Relaxed surfaces of HgTe (P3221)

Miller indices refer to the conventional cell with roughly a = 4.7 Å, c = 10.4 Å. A slab's termination, or an adsorbate's site, needn't be the most stable one. Unless it was free, the lattice is the bulk crystal's, which may come from another functional.

A (10-10) slab (12 Hg and 12 Te atoms), relaxed in r2SCAN+rVV10:
24
Lattice="4.5708 0 0 0 10.2934 0 0 0 30.4016" pbc="T T F"
Te 3.457 1.881 7.117
Hg 1.502 0.328 8.145
Te 4.526 8.639 9.134
Hg 3.6 3.335 9.357
Hg 1.592 6.965 10.496
Te 1.198 1.714 11.209
Te 3.505 5.199 11.287
Hg 3.83 10.156 11.775
Te 2.173 8.546 13.22
Hg 1.537 3.467 13.261
Hg 3.839 6.859 14.549
Te 3.521 1.698 15.048
Te 1.235 5.164 15.354
Hg 1.554 0.003 15.852
Hg 3.823 3.395 17.141
Te 4.458 8.61 17.182
Hg 1.544 7 18.627
Te 1.22 1.664 19.115
Te 3.484 5.149 19.192
Hg 3.877 10.191 19.906
Hg 1.315 3.528 21.045
Te 2.241 8.517 21.268
Hg 3.787 6.534 22.257
Te 1.172 4.982 23.285

A (10-12) slab (15 Hg and 15 Te atoms), relaxed in r2SCAN+rVV10:
30
Lattice="4.5708 0 0 0 12.9858 0 0 0 27.6126" pbc="T T F"
Te 1.096 2.834 6.444
Hg 3.84 4.608 7.37
Te 2.166 6.752 7.447
Hg 3.743 8.919 7.791
Te 1.098 10.811 7.925
Hg 0.006 1.047 8.082
Te 3.371 0.268 10.345
Hg 1.466 6.478 10.476
Te 4.382 4.317 10.627
Hg 1.376 10.75 10.635
Hg 1.555 2.243 10.781
Te 3.392 8.311 11.103
Te 1.144 10.93 13.349
Te 2.096 1.973 13.806
Hg 3.765 4.151 13.765
Hg 3.775 8.466 13.806
Hg 3.765 12.78 13.848
Te 1.144 6.001 14.263
Te 3.392 8.62 16.509
Hg 1.555 1.702 16.832
Hg 1.376 6.182 16.977
Te 4.382 12.614 16.986
Hg 1.466 10.454 17.136
Te 3.371 3.677 17.268
Hg 0.006 2.898 19.531
Te 1.098 6.12 19.688
Hg 3.743 8.012 19.822
Te 2.166 10.18 20.166
Hg 3.84 12.324 20.242
Te 1.096 1.111 21.168

A (11-22) slab (15 Hg and 15 Te atoms), relaxed in r2SCAN+rVV10 with the first 12 atoms held:
30
Lattice="7.9168 0 0 0 11.2626 0 0 0 24.5993" pbc="T T F"
Hg 3.958 4.711 10.808
Te 1.825 6.412 11.203
Te 0 10.12 11.307
Hg 5.31 0.67 11.453
Te 2.133 2.349 11.899
Hg 6.565 7.869 12.149
Hg 0 3.783 12.897
Te 5.784 5.485 13.292
Te 3.958 9.193 13.396
Hg 1.352 11.005 13.541
Te 6.092 1.422 13.988
Hg 2.606 6.942 14.238
Te 7.899 11.148 6.37
Te 1.519 3.884 7.231
Hg 6.977 1.901 7.829
Hg 6.754 9.332 7.894
Hg 0.086 5.569 8.816
Hg 2.221 2.088 9.13
Te 5.8 7.189 9.14
Te 3.964 11.006 9.211
Te 6.179 3.243 10.045
Hg 2.679 8.882 10.37
Hg 6.197 9.908 14.928
Hg 3.934 2.717 15.213
Te 1.949 4.628 15.451
Te 2.044 0.517 16.084
Te 0.119 8.323 16.106
Hg 6.747 5.946 16.217
Hg 0.039 2.242 16.593
Te 5.858 3.675 17.453

A (0001) slab (12 Hg and 12 Te atoms), relaxed in r2SCAN+rVV10 with the first 14 atoms held:
24
Lattice="4.5708 0 0 0 7.9168 0 0 0 34.8469" pbc="T T F"
Te 1.232 2.133 12.277
Te 3.517 6.092 12.277
Hg 1.561 0 13.992
Hg 3.847 3.958 13.992
Te 3.517 1.825 15.708
Te 1.232 5.784 15.708
Hg 1.505 2.606 17.423
Hg 3.79 6.565 17.423
Te 2.108 0 19.139
Te 4.393 3.958 19.139
Hg 3.79 1.352 20.855
Hg 1.505 5.31 20.855
Te 1.232 2.133 22.57
Te 3.517 6.092 22.57
Hg 3.57 5.883 8.35
Te 0.717 3.852 8.49
Te 2.264 0.266 8.626
Hg 4.042 1.29 10.381
Hg 1.428 5.177 10.762
Hg 3.868 3.844 24.056
Hg 1.608 0.04 24.382
Te 3.321 2.272 26.214
Hg 1.696 4.382 26.403
Te 0.336 6.648 26.389

A (0001) slab (12 Hg and 12 Te atoms), relaxed in r2SCAN+rVV10:
24
Lattice="4.5708 0 0 0 7.9168 0 0 0 34.8469" pbc="T T F"
Te 2.471 7.649 7.05
Hg 0.71 6.47 8.716
Hg 3.557 1.165 9.082
Te 3.301 5.647 10.389
Te 1.12 2.126 10.54
Hg 1.574 0 12.175
Hg 4.115 4.061 12.455
Te 3.618 1.84 13.997
Te 1.43 5.875 13.973
Hg 1.639 2.59 15.692
Hg 4.047 6.647 15.736
Te 0.038 3.985 17.394
Te 2.324 7.891 17.453
Hg 1.761 5.228 19.111
Hg 3.925 1.368 19.155
Te 1.332 2.118 20.85
Te 3.716 6 20.873
Hg 1.829 7.814 22.392
Hg 3.859 3.959 22.672
Te 3.405 1.832 24.307
Te 1.015 6.229 24.458
Hg 1.271 2.794 25.765
Hg 2.996 5.405 26.131
Te 0.186 4.226 27.797

A (10-10) slab (18 Hg and 18 Te atoms), relaxed in r2SCAN+rVV10 with the first 12 atoms held:
36
Lattice="4.5708 0 0 0 10.2934 0 0 0 38.3185" pbc="T T F"
Te 1.232 5.147 15.355
Hg 1.505 0 15.828
Hg 3.847 3.431 17.18
Te 4.393 8.578 17.18
Hg 1.505 6.862 18.532
Te 1.232 1.716 19.005
Te 3.517 5.147 19.313
Hg 3.79 0 19.786
Hg 1.561 3.431 21.138
Te 2.108 8.578 21.138
Hg 3.79 6.862 22.49
Te 3.517 1.716 22.964
Te 3.432 1.865 7.137
Hg 1.479 0.307 8.162
Te 4.501 8.62 9.149
Hg 3.57 3.33 9.369
Hg 1.565 6.945 10.508
Te 1.172 1.692 11.219
Te 3.48 5.186 11.308
Hg 3.8 10.141 11.785
Te 2.149 8.534 13.239
Hg 1.522 3.428 13.278
Hg 3.826 6.857 14.579
Te 3.499 1.712 15.086
Te 1.213 5.15 23.233
Hg 1.54 0.005 23.739
Hg 3.807 3.434 25.041
Te 4.435 8.622 25.079
Hg 1.515 7.015 26.533
Te 1.195 1.677 27.01
Te 3.458 5.17 27.1
Hg 3.851 10.211 27.81
Hg 1.284 3.532 28.949
Te 2.216 8.535 29.169
Hg 3.765 6.555 30.156
Te 1.147 4.997 31.181
